Relaxed structures: P-3m1 Cs2PtC2(10-10) on Fm-3m LiBr(100)

1 cell of Cs2PtC2(10-10) on 2 of LiBr(100), with [1-210] along [001]; the film is strained by +4.7% and −3.5% in the plane and +0.7% along its normal. The learned potential PET-MAD placed the film on the substrate, for up to three pairs of terminations. DFT then relaxed up to 6 Å on each side of the interface, with the rest of the substrate held and the rest of the film rigid, and the same atoms of each slab alone.

The interface (14 Br, 10 C, 10 Cs, 14 Li and 5 Pt atoms), relaxed in r2SCAN+rVV10:
53
Lattice="3.8478 3.8478 0 -3.8478 3.8478 0 0 0 56" pbc="T T F"
Br -1.922 5.768 6.78
Br 1.925 5.768 6.78
Li 0.002 0.001 7.015
Li 0.002 3.849 7.015
Li -1.912 1.931 9.494
Li -1.912 5.779 9.494
Br 0.002 3.845 9.578
Br 0.002 7.692 9.578
Li 0 0 12.26
Br -1.924 1.924 12.26
Br 1.924 1.924 12.26
Li 0 3.848 12.26
Br 0 0 14.981
Li -1.924 1.924 14.981
Li 1.924 1.924 14.981
Br 0 3.848 14.981
Li 0 0 17.702
Br -1.924 1.924 17.702
Br 1.924 1.924 17.702
Li 0 3.848 17.702
Br -3.845 3.847 20.39
Li -1.923 1.923 20.485
Br 0.004 3.844 20.467
Li -1.918 5.77 20.5
Li 0.007 0.013 22.885
Li 0.01 3.834 23.207
Br -1.914 5.764 23.24
Br -1.916 1.918 23.274
Cs 0.008 7.583 26.346
Pt 0.824 2.919 27.891
C -0.643 4.385 27.872
C -1.547 5.291 27.907
Cs 1.757 5.836 29.572
Cs -1.969 5.72 31.142
Pt 2.758 4.868 32.812
C 1.314 6.361 32.809
C 0.364 7.222 32.82
Cs -0.186 3.991 34.477
Cs 3.789 3.829 36.07
Pt 0.834 2.945 37.731
C -0.61 4.437 37.727
C -1.559 5.298 37.739
Cs 1.738 5.915 39.396
Cs 1.865 1.905 40.988
Pt 2.758 4.868 42.649
C 1.314 6.361 42.646
C 0.364 7.222 42.658
Cs -0.186 3.991 44.314
Cs 3.779 3.872 45.85
Pt 0.907 2.877 47.542
C -0.56 4.349 47.515
C -1.464 5.253 47.546
Cs 1.605 6.029 49.137

The strained slab of P-3m1 Cs2PtC2(10-10) alone (10 C, 10 Cs and 5 Pt atoms), relaxed in r2SCAN+rVV10:
25
Lattice="3.8478 3.8478 0 -3.8478 3.8478 0 0 0 35.84" pbc="T T F"
Cs 0.074 7.523 6.53
Pt 0.801 2.949 8.087
C -0.669 4.417 8.073
C -1.575 5.323 8.104
Cs 1.758 5.842 9.793
Cs 1.871 1.886 11.346
Pt 2.755 4.875 13.011
C 1.311 6.367 13.007
C 0.361 7.228 13.019
Cs -0.19 3.998 14.676
Cs 3.786 3.836 16.268
Pt 0.831 2.951 17.929
C -0.613 4.444 17.926
C -1.563 5.305 17.938
Cs 1.734 5.922 19.594
Cs 1.862 1.912 21.187
Pt 2.755 4.875 22.848
C 1.311 6.367 22.845
C 0.361 7.228 22.857
Cs -0.19 3.998 24.513
Cs 3.775 3.878 26.049
Pt 0.904 2.884 27.741
C -0.563 4.356 27.714
C -1.467 5.26 27.745
Cs 1.602 6.036 29.336
